Relaxed structures from a DFT study of these cases:
- Mo(CO)6 adsorbed on a full inhibitor layer of ethanol (bound by EtOH + OH* → C2H5O* + H2O; 5.4 per nm²), less one molecule per cell, on amorphous Al2O3 with 7.2 OH per nm²
- the reaction [C2H5O]* + Mo(CO)6 → [C2H5O]Mo(CO)5* + CO at a full inhibitor layer of ethanol (bound by EtOH + OH* → C2H5O* + H2O; 5.4 per nm²), less one molecule per cell, on amorphous Al2O3 with 7.2 OH per nm²
- the reaction Mo(CO)6 → Mo(CO)5* + CO at a full inhibitor layer of ethanol (bound by EtOH + OH* → C2H5O* + H2O; 5.4 per nm²), less one molecule per cell, on amorphous Al2O3 with 7.2 OH per nm²
- the reaction Mo(CO)6 → Mo(CO)5* + CO at a full inhibitor layer of ethanol (bound by EtOH + OH* → C2H5O* + H2O; 5.4 per nm²) on amorphous Al2O3 with 7.2 OH per nm²
- the reaction [C2H5O]* + Mo(CO)6 → [C2H5O]Mo(CO)5* + CO at a full inhibitor layer of ethanol (bound by EtOH + OH* → C2H5O* + H2O; 5.4 per nm²) on amorphous Al2O3 with 7.2 OH per nm²
- Mo(CO)6 adsorbed on a full inhibitor layer of ethanol (bound by EtOH + OH* → C2H5O* + H2O; 5.4 per nm²) on amorphous Al2O3 with 7.2 OH per nm²

They can include metastable forms and reference structures, such as a clean host or a free molecule. Learned potentials proposed many of the starting structures, and made any amorphous part.

A slab (Al36C12H38O61), relaxed in r2SCAN+rVV10 with the first 52 atoms held:
147
Lattice="10.3634 0 0 -0.0736 10.699 0 0 0 27.5" pbc="T T F"
H 0.559 4.656 6
H 9.607 0.713 6.199
H 5.632 10.403 6.731
O 0.467 5.129 6.829
O 9.748 10.666 6.761
H 9.216 6.821 7.071
O 5.081 10.394 7.52
H 5.85 3.325 7.611
H 1.074 0.032 7.696
O 8.667 6.339 7.703
O 9.895 2.857 7.856
O 7.309 9.059 7.923
O 7.394 1.112 8.008
O 5.21 2.731 8.013
O 2.407 3.369 8.13
Al 9.449 4.684 8.081
Al 1.776 5.05 8.104
O 2.843 6.349 8.106
Al 8.641 10.293 8.097
O 1.708 0.529 8.281
Al 1.059 2.227 8.485
Al 5.694 1.061 8.626
O 7.882 4.029 8.639
O 9.609 8.793 8.656
Al 8.473 2.212 8.85
Al 5.698 9.097 8.78
Al 8.071 7.672 8.858
O 3.776 9.044 9.201
Al 3.864 3.176 9.336
O 0.419 4.942 9.326
O 9.387 0.712 9.424
Al 3.141 7.388 9.432
O 4.031 1.361 9.509
O 6.329 7.542 9.528
Al 2.936 10.63 9.5
O 5.972 10.427 9.972
Al 6.879 4.149 10.114
O 0.801 2.328 10.245
O 5.134 4.168 10.174
Al 10.305 8.272 10.16
O 1.593 7.613 10.329
O 9.011 7.104 10.36
O 7.605 2.534 10.503
O 2.728 4.054 10.619
Al 0.226 0.58 10.739
O 4.096 6.629 10.674
Al 0.954 4.024 10.781
O 1.936 10.629 10.955
O 7.274 5.504 11.122
Al 5.875 6.843 11.183
O 9.971 9.604 11.252
Al 4.009 4.947 11.604
Al 5.878 10.114 11.639
Al 8.897 5.926 11.7
O 10.086 4.571 11.963
Al 8.001 1.816 12.097
Al 2.004 7.274 12.082
O 9.716 1.296 12.202
O 6.369 8.456 12.21
O 4.38 10.564 12.482
O 6.866 0.545 12.599
O 2.493 5.642 12.595
O 5.228 5.972 12.621
O 0.299 7.435 12.672
Al 2.551 10.419 12.684
O 4.497 3.58 12.752
Al 10.115 9.147 12.903
O 2.749 8.545 13.056
O 7.584 3.124 13.165
O 2.284 1.475 13.3
O 8.644 5.941 13.506
O 0.901 10.255 13.533
Al 0.359 1.242 13.729
Al 3.518 2.553 13.759
Al 5.998 3.355 13.785
Al 9.735 4.368 13.849
Al 7.091 8.531 13.898
Al 5.393 0.246 14.015
O 8.839 8.607 13.952
O 0.142 2.883 14.341
Al 2.282 5.408 14.328
Al 5.125 6.179 14.321
Al 9.962 7.065 14.445
O 5.058 1.918 14.474
O 0.59 5.537 14.593
O 6.498 7.151 14.788
O 6.627 9.997 14.829
O 2.904 3.82 14.899
O 6.012 4.734 14.916
O 3.49 6.622 14.899
Al 2.839 8.396 14.926
O 3.9 10.026 14.872
O 9.427 0.811 14.979
Al 7.632 5.631 15.055
O 0.98 8.072 15.184
O 8.632 4.182 15.363
Al 9.224 2.521 15.723
Al 8.075 0.011 15.751
H 3.899 10.097 15.847
O 8.848 6.757 15.888
H 0.742 8.609 15.951
O 7.557 1.693 16.23
C 2.586 3.32 16.245
H 2.842 2.255 16.254
H 1.51 3.388 16.384
O 3.003 8.751 16.671
H 5.633 2.044 16.849
H 4.443 4.024 17.087
O 8.399 9.673 17.067
C 6.653 2.189 17.218
O 10.101 2.464 17.227
H 9.887 5.609 17.242
C 9.256 6.501 17.228
H 6.816 3.269 17.294
C 3.372 4.077 17.283
H 3.079 5.127 17.305
H 4.739 6.915 17.545
H 2.218 7.019 17.484
H 0.039 9.389 17.532
H 9.844 7.351 17.58
H 7.433 5.465 17.743
C 2.829 7.895 17.763
H 9.87 0.301 17.852
C 9.514 9.942 17.893
C 8.027 6.321 18.09
H 7.411 7.221 18.051
H 0.48 4.109 18.224
H 3.167 3.653 18.269
C 4.169 7.44 18.316
C 10.171 3.246 18.377
H 6.652 0.447 18.489
C 6.834 1.52 18.561
H 9.189 3.675 18.638
H 4.755 8.305 18.631
H 2.266 8.417 18.551
H 7.848 1.668 18.934
H 8.298 6.115 19.127
H 4.044 6.771 19.173
H 6.131 1.944 19.283
H 1.298 1.994 19.299
C 9.253 9.534 19.33
H 9.022 8.471 19.405
C 0.335 2.443 19.554
H 8.408 10.09 19.74
H 10.016 1.633 19.818
H 10.132 9.739 19.947
H 0.468 3.081 20.431

A slab (Al36C18H38MoO67), relaxed in r2SCAN+rVV10 with the first 52 atoms held:
160
Lattice="10.3634 0 0 -0.0736 10.699 0 0 0 32.5" pbc="T T F"
H 0.559 4.656 6
H 9.607 0.713 6.199
H 5.632 10.403 6.731
O 0.467 5.129 6.829
O 9.748 10.666 6.761
H 9.216 6.821 7.071
O 5.081 10.394 7.52
H 5.85 3.325 7.611
H 1.074 0.032 7.696
O 8.667 6.339 7.703
O 9.895 2.857 7.856
O 7.309 9.059 7.923
O 7.394 1.112 8.008
O 5.21 2.731 8.013
O 2.407 3.369 8.13
Al 9.449 4.684 8.081
Al 1.776 5.05 8.104
O 2.843 6.349 8.106
Al 8.641 10.293 8.097
O 1.708 0.529 8.281
Al 1.059 2.227 8.485
Al 5.694 1.061 8.626
O 7.882 4.029 8.639
O 9.609 8.793 8.656
Al 8.473 2.212 8.85
Al 5.698 9.097 8.78
Al 8.071 7.672 8.858
O 3.776 9.044 9.201
Al 3.864 3.176 9.336
O 0.419 4.942 9.326
O 9.387 0.712 9.424
Al 3.141 7.388 9.432
O 4.031 1.361 9.509
O 6.329 7.542 9.528
Al 2.936 10.63 9.5
O 5.972 10.427 9.972
Al 6.879 4.149 10.114
O 0.801 2.328 10.245
O 5.134 4.168 10.174
Al 10.305 8.272 10.16
O 1.593 7.613 10.329
O 9.011 7.104 10.36
O 7.605 2.534 10.503
O 2.728 4.054 10.619
Al 0.226 0.58 10.739
O 4.096 6.629 10.674
Al 0.954 4.024 10.781
O 1.936 10.629 10.955
O 7.274 5.504 11.122
Al 5.875 6.843 11.183
O 9.971 9.604 11.252
Al 4.009 4.947 11.604
Al 5.866 10.11 11.642
Al 8.896 5.928 11.7
O 10.089 4.577 11.964
Al 7.998 1.818 12.101
Al 1.999 7.295 12.09
O 9.718 1.313 12.194
O 6.37 8.454 12.209
O 4.377 10.527 12.543
O 6.851 0.547 12.591
O 2.486 5.654 12.564
O 5.228 5.963 12.617
O 0.294 7.444 12.669
Al 2.534 10.411 12.689
O 4.47 3.574 12.78
Al 10.11 9.153 12.9
O 2.727 8.55 13.107
O 7.556 3.125 13.154
O 2.304 1.457 13.317
O 8.644 5.946 13.505
O 0.882 10.272 13.522
Al 0.362 1.266 13.725
Al 3.512 2.543 13.814
Al 5.982 3.352 13.788
Al 9.754 4.385 13.852
Al 7.098 8.531 13.896
O 8.84 8.605 13.948
Al 5.429 0.228 14.031
O 0.195 2.918 14.337
Al 2.281 5.407 14.281
Al 5.123 6.182 14.313
O 5.063 1.891 14.499
Al 9.952 7.087 14.452
O 0.6 5.578 14.588
O 6.491 7.156 14.784
O 6.688 10.011 14.824
O 9.404 0.88 14.927
O 2.911 3.854 14.905
O 6.005 4.738 14.914
O 3.479 6.618 14.874
Al 7.63 5.625 15.047
Al 2.819 8.357 15.01
O 3.956 9.864 15.009
O 0.938 8.15 15.215
O 8.633 4.173 15.341
Al 8.151 0.001 15.782
Al 9.268 2.544 15.752
H 0.546 8.781 15.841
O 8.835 6.743 15.883
H 4.071 10.056 15.957
O 1.655 0.662 16.321
H 1.581 3.055 16.291
C 2.465 3.683 16.297
O 7.682 1.663 16.375
H 2.162 4.672 16.645
H 3.848 2.139 16.832
H 6.615 3.313 16.896
H 1.881 6.56 16.866
O 2.933 8.344 16.909
O 8.832 9.579 16.869
H 5.762 1.799 17.053
H 4.45 3.772 17.12
C 2.253 0.24 17.2
C 6.721 2.277 17.23
O 10.156 2.56 17.249
C 3.565 3.14 17.152
H 4.267 5.958 17.242
C 9.213 6.525 17.239
H 9.908 5.682 17.282
O 6.226 10.141 17.496
C 2.496 7.146 17.556
H 9.714 7.425 17.598
H 7.466 5.34 17.705
C 5.114 10.155 17.797
H 7.279 7.096 17.974
H 9.568 0.408 18.116
C 3.658 6.324 18.069
C 7.968 6.253 18.054
H 0.08 9.635 18.135
C 9.409 10.013 18.089
H 3.216 3.073 18.184
H 0.827 4.072 18.193
C 0.009 3.351 18.37
H 1.828 7.412 18.384
H 9.495 3.971 18.61
H 3.301 5.47 18.648
Mo 3.308 9.937 18.597
C 7.068 2.236 18.7
H 4.3 6.916 18.718
H 7.973 2.801 18.911
H 7.215 1.215 19.052
H 8.206 6.095 19.108
H 6.247 2.675 19.272
C 8.668 9.523 19.321
H 7.609 9.77 19.265
H 1.226 1.87 19.358
H 8.749 8.442 19.443
C 0.371 2.511 19.583
C 3.705 0.806 19.719
H 9.903 1.867 19.878
C 4.416 8.89 19.947
C 1.772 9.5 19.9
H 9.077 9.99 20.219
O 3.909 1.752 20.351
H 0.634 3.147 20.432
O 5.08 8.411 20.75
O 1.078 9.268 20.779
O 6.393 4.713 23.722
C 6.975 3.993 24.362

A slab (Al36C17H38MoO66), relaxed in r2SCAN+rVV10 with the first 52 atoms held:
158
Lattice="10.3634 0 0 -0.0736 10.699 0 0 0 32.5" pbc="T T F"
H 0.559 4.656 6
H 9.607 0.713 6.199
H 5.632 10.403 6.731
O 0.467 5.129 6.829
O 9.748 10.666 6.761
H 9.216 6.821 7.071
O 5.081 10.394 7.52
H 5.85 3.325 7.611
H 1.074 0.032 7.696
O 8.667 6.339 7.703
O 9.895 2.857 7.856
O 7.309 9.059 7.923
O 7.394 1.112 8.008
O 5.21 2.731 8.013
O 2.407 3.369 8.13
Al 9.449 4.684 8.081
Al 1.776 5.05 8.104
O 2.843 6.349 8.106
Al 8.641 10.293 8.097
O 1.708 0.529 8.281
Al 1.059 2.227 8.485
Al 5.694 1.061 8.626
O 7.882 4.029 8.639
O 9.609 8.793 8.656
Al 8.473 2.212 8.85
Al 5.698 9.097 8.78
Al 8.071 7.672 8.858
O 3.776 9.044 9.201
Al 3.864 3.176 9.336
O 0.419 4.942 9.326
O 9.387 0.712 9.424
Al 3.141 7.388 9.432
O 4.031 1.361 9.509
O 6.329 7.542 9.528
Al 2.936 10.63 9.5
O 5.972 10.427 9.972
Al 6.879 4.149 10.114
O 0.801 2.328 10.245
O 5.134 4.168 10.174
Al 10.305 8.272 10.16
O 1.593 7.613 10.329
O 9.011 7.104 10.36
O 7.605 2.534 10.503
O 2.728 4.054 10.619
Al 0.226 0.58 10.739
O 4.096 6.629 10.674
Al 0.954 4.024 10.781
O 1.936 10.629 10.955
O 7.274 5.504 11.122
Al 5.875 6.843 11.183
O 9.971 9.604 11.252
Al 4.009 4.947 11.604
Al 5.865 10.11 11.642
Al 8.897 5.928 11.7
O 10.089 4.577 11.964
Al 7.998 1.818 12.101
Al 1.998 7.295 12.09
O 9.718 1.314 12.193
O 6.369 8.454 12.209
O 4.377 10.526 12.543
O 6.851 0.548 12.591
O 2.486 5.654 12.564
O 5.228 5.963 12.617
O 0.293 7.443 12.669
Al 2.534 10.411 12.689
O 4.471 3.574 12.78
Al 10.11 9.153 12.901
O 2.726 8.55 13.107
O 7.556 3.125 13.155
O 2.305 1.457 13.317
O 8.643 5.946 13.505
O 0.882 10.272 13.522
Al 0.363 1.267 13.725
Al 3.513 2.543 13.814
Al 5.982 3.351 13.788
Al 9.753 4.384 13.852
Al 7.097 8.531 13.897
O 8.84 8.605 13.948
Al 5.43 0.228 14.032
O 0.196 2.918 14.337
Al 2.28 5.407 14.281
Al 5.122 6.182 14.313
O 5.064 1.891 14.499
Al 9.952 7.087 14.452
O 0.6 5.578 14.588
O 6.49 7.156 14.784
O 6.689 10.011 14.825
O 9.405 0.881 14.926
O 2.912 3.855 14.904
O 6.005 4.737 14.914
O 3.478 6.618 14.875
Al 7.63 5.624 15.047
Al 2.818 8.357 15.009
O 3.958 9.861 15.01
O 0.936 8.15 15.214
O 8.633 4.172 15.34
Al 9.27 2.544 15.753
H 0.544 8.778 15.842
Al 8.081 10.698 15.782
O 8.834 6.743 15.883
H 4.075 10.051 15.958
O 1.66 0.668 16.317
H 1.584 3.058 16.295
C 2.469 3.686 16.297
O 7.685 1.66 16.379
H 2.166 4.676 16.644
H 3.855 2.145 16.832
H 6.624 3.31 16.911
H 1.873 6.566 16.868
O 2.93 8.346 16.909
O 8.842 9.578 16.866
H 5.767 1.797 17.064
H 4.456 3.779 17.115
C 2.26 0.245 17.195
C 6.728 2.272 17.24
O 10.159 2.564 17.248
C 3.571 3.146 17.15
H 4.261 5.963 17.248
C 9.213 6.523 17.238
H 9.906 5.679 17.281
O 6.234 10.132 17.498
C 2.49 7.152 17.558
H 9.716 7.422 17.597
H 7.466 5.34 17.707
C 5.121 10.151 17.796
H 7.28 7.096 17.976
H 9.532 0.419 18.122
C 3.648 6.327 18.073
C 7.969 6.252 18.055
H 0.088 9.676 18.134
C 9.406 10.022 18.089
H 3.225 3.08 18.183
H 0.836 4.069 18.197
C 0.016 3.35 18.372
H 1.821 7.421 18.384
H 9.504 3.972 18.615
H 3.287 5.471 18.648
Mo 3.313 9.942 18.593
C 7.081 2.222 18.709
H 4.287 6.915 18.728
H 7.993 2.776 18.916
H 7.217 1.198 19.057
H 8.208 6.095 19.109
H 6.269 2.67 19.287
C 8.68 9.502 19.318
H 7.613 9.706 19.258
H 1.228 1.86 19.351
H 8.806 8.426 19.44
C 0.377 2.504 19.582
C 3.713 0.812 19.712
H 9.907 1.863 19.877
C 4.414 8.898 19.949
C 1.778 9.512 19.898
H 9.067 9.984 20.218
O 3.917 1.757 20.345
H 0.646 3.135 20.432
O 5.072 8.419 20.756
O 1.086 9.283 20.78

A slab (Al36C16H34MoO67), relaxed in r2SCAN+rVV10 with the first 52 atoms held:
154
Lattice="10.3634 0 0 -0.0736 10.699 0 0 0 32.5" pbc="T T F"
H 0.559 4.656 6
H 9.607 0.713 6.199
H 5.632 10.403 6.731
O 0.467 5.129 6.829
O 9.748 10.666 6.761
H 9.216 6.821 7.071
O 5.081 10.394 7.52
H 5.85 3.325 7.611
H 1.074 0.032 7.696
O 8.667 6.339 7.703
O 9.895 2.857 7.856
O 7.309 9.059 7.923
O 7.394 1.112 8.008
O 5.21 2.731 8.013
O 2.407 3.369 8.13
Al 9.449 4.684 8.081
Al 1.776 5.05 8.104
O 2.843 6.349 8.106
Al 8.641 10.293 8.097
O 1.708 0.529 8.281
Al 1.059 2.227 8.485
Al 5.694 1.061 8.626
O 7.882 4.029 8.639
O 9.609 8.793 8.656
Al 8.473 2.212 8.85
Al 5.698 9.097 8.78
Al 8.071 7.672 8.858
O 3.776 9.044 9.201
Al 3.864 3.176 9.336
O 0.419 4.942 9.326
O 9.387 0.712 9.424
Al 3.141 7.388 9.432
O 4.031 1.361 9.509
O 6.329 7.542 9.528
Al 2.936 10.63 9.5
O 5.972 10.427 9.972
Al 6.879 4.149 10.114
O 0.801 2.328 10.245
O 5.134 4.168 10.174
Al 10.305 8.272 10.16
O 1.593 7.613 10.329
O 9.011 7.104 10.36
O 7.605 2.534 10.503
O 2.728 4.054 10.619
Al 0.226 0.58 10.739
O 4.096 6.629 10.674
Al 0.954 4.024 10.781
O 1.936 10.629 10.955
O 7.274 5.504 11.122
Al 5.875 6.843 11.183
O 9.971 9.604 11.252
Al 4.009 4.947 11.604
Al 5.878 10.122 11.638
Al 8.893 5.928 11.714
O 10.079 4.569 11.961
Al 8.013 1.816 12.093
Al 2.008 7.272 12.081
O 9.724 1.295 12.205
O 6.365 8.455 12.195
O 4.383 10.568 12.491
O 6.872 0.552 12.591
O 2.491 5.638 12.592
O 5.228 5.98 12.619
O 4.514 3.578 12.745
O 0.305 7.438 12.68
Al 2.553 10.417 12.682
Al 10.121 9.148 12.903
O 2.759 8.544 13.053
O 7.618 3.115 13.182
O 2.294 1.477 13.303
O 8.639 5.937 13.53
O 0.909 10.256 13.526
Al 0.375 1.246 13.727
Al 3.534 2.555 13.755
Al 6.02 3.361 13.781
Al 9.7 4.36 13.855
Al 7.086 8.517 13.867
O 8.833 8.621 13.942
Al 5.39 0.248 14.022
O 0.126 2.879 14.349
Al 2.275 5.404 14.326
Al 5.143 6.17 14.32
Al 9.972 7.05 14.448
O 5.072 1.923 14.479
O 0.582 5.52 14.59
O 6.502 7.166 14.809
O 6.629 9.986 14.799
O 2.895 3.812 14.89
O 6.027 4.733 14.898
O 3.502 6.605 14.889
Al 2.859 8.379 14.92
O 3.906 10.015 14.888
O 9.463 0.796 14.996
Al 7.641 5.654 15.172
O 1.008 8.067 15.174
O 8.63 4.187 15.393
Al 9.223 2.514 15.731
Al 8.029 10.659 15.697
O 8.896 6.812 15.94
H 3.926 10.073 15.862
H 0.819 8.431 16.047
H 2.758 2.228 16.219
C 2.579 3.31 16.233
O 7.583 1.606 16.271
H 8.569 7.667 16.292
H 1.516 3.451 16.405
O 3.045 8.683 16.679
O 8.433 9.428 16.866
H 4.961 1.095 16.958
H 4.506 3.866 17.006
H 6.467 3.026 17.224
H 0.01 10.111 17.205
O 10.01 2.539 17.295
C 3.451 3.991 17.256
H 3.231 5.058 17.309
O 6.777 5.738 17.33
C 6.85 2.02 17.423
H 2.051 7.101 17.58
C 5.719 1.068 17.743
H 0.221 4.489 17.721
C 9.579 9.532 17.702
H 6.09 0.044 17.847
C 2.887 7.807 17.753
H 3.791 7.183 17.874
H 9.964 8.516 17.88
H 3.262 3.559 18.24
C 10.036 3.637 18.162
H 7.546 2.086 18.267
H 9.017 4.025 18.347
C 6.752 5.881 18.468
H 5.243 1.344 18.686
H 9.015 0.524 18.862
H 1.716 9.164 18.949
C 2.633 8.578 19.035
C 9.248 10.188 19.027
H 3.455 9.271 19.222
H 1.305 2.838 19.314
C 0.307 3.248 19.485
H 8.441 9.652 19.527
H 10.12 10.199 19.685
H 2.531 7.906 19.89
H 10.079 2.478 19.984
H 0.399 4.109 20.152
O 9.844 6.908 20.208
O 5.881 9.183 20.2
C 8.746 6.627 20.325
C 6.202 8.092 20.28
C 4.764 5.601 20.547
Mo 6.751 6.119 20.475
O 3.663 5.302 20.563
C 7.232 4.133 20.721
O 7.464 3.027 20.876
C 6.811 6.369 22.526
O 6.85 6.51 23.656

A slab (Al36C16H34MoO67), relaxed in r2SCAN+rVV10 with the first 52 atoms held:
154
Lattice="10.3634 0 0 -0.0736 10.699 0 0 0 32.5" pbc="T T F"
H 0.559 4.656 6
H 9.607 0.713 6.199
H 5.632 10.403 6.731
O 0.467 5.129 6.829
O 9.748 10.666 6.761
H 9.216 6.821 7.071
O 5.081 10.394 7.52
H 5.85 3.325 7.611
H 1.074 0.032 7.696
O 8.667 6.339 7.703
O 9.895 2.857 7.856
O 7.309 9.059 7.923
O 7.394 1.112 8.008
O 5.21 2.731 8.013
O 2.407 3.369 8.13
Al 9.449 4.684 8.081
Al 1.776 5.05 8.104
O 2.843 6.349 8.106
Al 8.641 10.293 8.097
O 1.708 0.529 8.281
Al 1.059 2.227 8.485
Al 5.694 1.061 8.626
O 7.882 4.029 8.639
O 9.609 8.793 8.656
Al 8.473 2.212 8.85
Al 5.698 9.097 8.78
Al 8.071 7.672 8.858
O 3.776 9.044 9.201
Al 3.864 3.176 9.336
O 0.419 4.942 9.326
O 9.387 0.712 9.424
Al 3.141 7.388 9.432
O 4.031 1.361 9.509
O 6.329 7.542 9.528
Al 2.936 10.63 9.5
O 5.972 10.427 9.972
Al 6.879 4.149 10.114
O 0.801 2.328 10.245
O 5.134 4.168 10.174
Al 10.305 8.272 10.16
O 1.593 7.613 10.329
O 9.011 7.104 10.36
O 7.605 2.534 10.503
O 2.728 4.054 10.619
Al 0.226 0.58 10.739
O 4.096 6.629 10.674
Al 0.954 4.024 10.781
O 1.936 10.629 10.955
O 7.274 5.504 11.122
Al 5.875 6.843 11.183
O 9.971 9.604 11.252
Al 4.009 4.947 11.604
Al 5.877 10.12 11.638
Al 8.893 5.928 11.714
O 10.081 4.571 11.963
Al 8.01 1.816 12.095
Al 2.005 7.272 12.081
O 9.721 1.296 12.203
O 6.361 8.455 12.196
O 4.384 10.568 12.492
O 6.869 0.549 12.595
O 2.492 5.639 12.596
O 5.233 5.973 12.616
O 0.303 7.442 12.681
Al 2.552 10.419 12.686
O 4.505 3.577 12.752
Al 10.117 9.152 12.903
O 2.758 8.545 13.045
O 7.607 3.112 13.181
O 2.292 1.481 13.311
O 8.641 5.938 13.529
O 0.906 10.259 13.525
Al 0.369 1.245 13.727
Al 3.525 2.563 13.77
Al 6.013 3.364 13.783
Al 9.711 4.366 13.858
Al 7.084 8.521 13.868
O 8.828 8.623 13.938
Al 5.39 0.256 14.018
O 0.128 2.88 14.348
Al 2.28 5.416 14.332
Al 5.15 6.171 14.315
Al 9.973 7.056 14.447
O 5.066 1.926 14.489
O 0.584 5.522 14.593
O 6.505 7.167 14.808
O 6.613 9.983 14.807
O 2.914 3.831 14.914
O 6.028 4.735 14.903
O 3.517 6.618 14.878
Al 2.846 8.373 14.91
O 3.871 10.028 14.877
O 9.444 0.8 14.983
Al 7.646 5.657 15.166
O 1.007 8.066 15.162
O 8.633 4.191 15.39
Al 9.214 2.514 15.72
Al 8.018 10.663 15.701
H 3.774 10.18 15.831
O 8.896 6.815 15.939
H 0.943 8.206 16.119
O 7.569 1.619 16.253
C 2.681 3.387 16.295
H 8.573 7.672 16.293
H 3.254 2.462 16.42
H 1.621 3.156 16.402
O 2.888 8.613 16.691
O 8.437 9.44 16.871
H 5.092 0.777 17.047
H 6.232 2.981 16.995
H 4.215 4.66 17.108
H 0.04 10.095 17.089
H 2.584 5.358 17.183
C 6.773 2.092 17.338
O 10.015 2.517 17.275
C 3.159 4.432 17.27
O 6.781 5.733 17.373
H 4.094 7.147 17.507
C 9.631 9.543 17.644
H 0.303 4.449 17.66
C 3.779 8.189 17.682
H 4.706 8.791 17.673
C 5.811 1.034 17.829
H 10.013 8.527 17.819
H 6.344 0.129 18.127
H 7.448 2.391 18.148
C 10.119 3.617 18.134
H 3.027 4.064 18.289
H 9.123 4.035 18.371
C 6.848 5.856 18.512
H 5.252 1.397 18.695
H 9.121 0.553 18.809
C 3.107 8.298 19.039
C 9.385 10.226 18.972
H 2.204 7.683 19.059
H 1.411 2.747 19.201
H 2.817 9.334 19.231
C 0.445 3.208 19.424
H 8.633 9.689 19.551
H -0.054 10.266 19.554
H 3.762 7.97 19.847
H 10.213 2.468 19.96
H 0.614 4.067 20.078
O 10.07 6.794 20.068
C 8.975 6.535 20.247
C 6.47 8.044 20.401
O 6.173 9.144 20.366
Mo 6.988 6.055 20.521
C 7.46 4.061 20.71
C 5.01 5.528 20.7
O 7.681 2.949 20.836
O 3.919 5.203 20.78
C 7.179 6.27 22.568
O 7.288 6.39 23.696

A slab (Al36C16H34MoO67), relaxed in r2SCAN+rVV10 with the first 52 atoms held:
154
Lattice="10.3634 0 0 -0.0736 10.699 0 0 0 32.5" pbc="T T F"
H 0.559 4.656 6
H 9.607 0.713 6.199
H 5.632 10.403 6.731
O 0.467 5.129 6.829
O 9.748 10.666 6.761
H 9.216 6.821 7.071
O 5.081 10.394 7.52
H 5.85 3.325 7.611
H 1.074 0.032 7.696
O 8.667 6.339 7.703
O 9.895 2.857 7.856
O 7.309 9.059 7.923
O 7.394 1.112 8.008
O 5.21 2.731 8.013
O 2.407 3.369 8.13
Al 9.449 4.684 8.081
Al 1.776 5.05 8.104
O 2.843 6.349 8.106
Al 8.641 10.293 8.097
O 1.708 0.529 8.281
Al 1.059 2.227 8.485
Al 5.694 1.061 8.626
O 7.882 4.029 8.639
O 9.609 8.793 8.656
Al 8.473 2.212 8.85
Al 5.698 9.097 8.78
Al 8.071 7.672 8.858
O 3.776 9.044 9.201
Al 3.864 3.176 9.336
O 0.419 4.942 9.326
O 9.387 0.712 9.424
Al 3.141 7.388 9.432
O 4.031 1.361 9.509
O 6.329 7.542 9.528
Al 2.936 10.63 9.5
O 5.972 10.427 9.972
Al 6.879 4.149 10.114
O 0.801 2.328 10.245
O 5.134 4.168 10.174
Al 10.305 8.272 10.16
O 1.593 7.613 10.329
O 9.011 7.104 10.36
O 7.605 2.534 10.503
O 2.728 4.054 10.619
Al 0.226 0.58 10.739
O 4.096 6.629 10.674
Al 0.954 4.024 10.781
O 1.936 10.629 10.955
O 7.274 5.504 11.122
Al 5.875 6.843 11.183
O 9.971 9.604 11.252
Al 4.009 4.947 11.604
Al 5.877 10.122 11.639
Al 8.893 5.928 11.714
O 10.079 4.569 11.961
Al 8.013 1.816 12.093
Al 2.008 7.271 12.081
O 9.724 1.295 12.205
O 6.365 8.456 12.194
O 4.382 10.568 12.493
O 6.87 0.553 12.59
O 2.491 5.638 12.592
O 5.228 5.98 12.619
O 4.515 3.577 12.745
O 0.304 7.436 12.679
Al 2.552 10.417 12.68
Al 10.121 9.147 12.903
O 2.758 8.544 13.053
O 7.619 3.116 13.181
O 2.294 1.476 13.303
O 8.638 5.936 13.53
O 0.908 10.256 13.526
Al 0.374 1.245 13.728
Al 3.535 2.554 13.754
Al 6.02 3.361 13.781
Al 9.698 4.359 13.855
Al 7.087 8.517 13.868
O 8.834 8.62 13.942
Al 5.391 0.247 14.024
O 0.125 2.878 14.35
Al 2.275 5.403 14.325
Al 5.143 6.171 14.32
Al 9.971 7.049 14.449
O 5.073 1.923 14.479
O 0.581 5.519 14.589
O 6.501 7.166 14.808
O 6.632 9.987 14.799
O 2.896 3.811 14.889
O 6.027 4.733 14.898
O 3.501 6.606 14.889
Al 2.858 8.378 14.921
O 3.912 10.009 14.893
O 9.464 0.796 14.999
Al 7.64 5.654 15.173
O 1.006 8.067 15.173
O 8.63 4.187 15.394
Al 9.223 2.514 15.732
Al 8.03 10.659 15.7
O 8.895 6.812 15.94
H 3.935 10.064 15.866
H 0.816 8.432 16.045
H 2.772 2.225 16.216
C 2.582 3.305 16.23
O 7.584 1.607 16.274
H 8.569 7.668 16.293
H 1.517 3.436 16.4
O 3.036 8.682 16.683
O 8.432 9.427 16.867
H 4.959 1.112 16.954
H 4.501 3.882 17.008
H 6.475 3.04 17.213
H 0.013 10.093 17.211
O 10.012 2.542 17.296
C 3.444 3.993 17.256
H 3.21 5.058 17.312
O 6.777 5.742 17.334
C 6.85 2.032 17.421
H 2.033 7.104 17.581
C 5.712 1.091 17.745
H 0.236 4.489 17.719
C 9.572 9.53 17.711
C 2.874 7.803 17.754
H 6.075 0.067 17.869
H 3.774 7.172 17.87
H 9.944 8.512 17.905
H 3.257 3.557 18.239
C 10.042 3.642 18.16
H 7.544 2.1 18.266
H 9.025 4.038 18.339
C 6.753 5.879 18.473
H 5.23 1.387 18.68
H 9.021 0.547 18.84
C 2.63 8.571 19.04
H 1.718 9.164 18.959
C 9.238 10.21 19.023
H 3.459 9.256 19.228
H 1.304 2.842 19.324
C 0.305 3.253 19.487
H 8.418 9.691 19.523
H 10.103 10.219 19.69
H 2.526 7.895 19.892
H 10.073 2.483 19.982
H 0.393 4.114 20.154
O 9.835 6.908 20.24
O 5.88 9.17 20.232
C 8.737 6.619 20.348
C 6.195 8.076 20.303
O 3.656 5.278 20.542
C 4.757 5.58 20.535
Mo 6.745 6.101 20.482
C 7.237 4.116 20.709
O 7.476 3.009 20.849
C 6.789 6.323 22.537
O 6.823 6.444 23.67
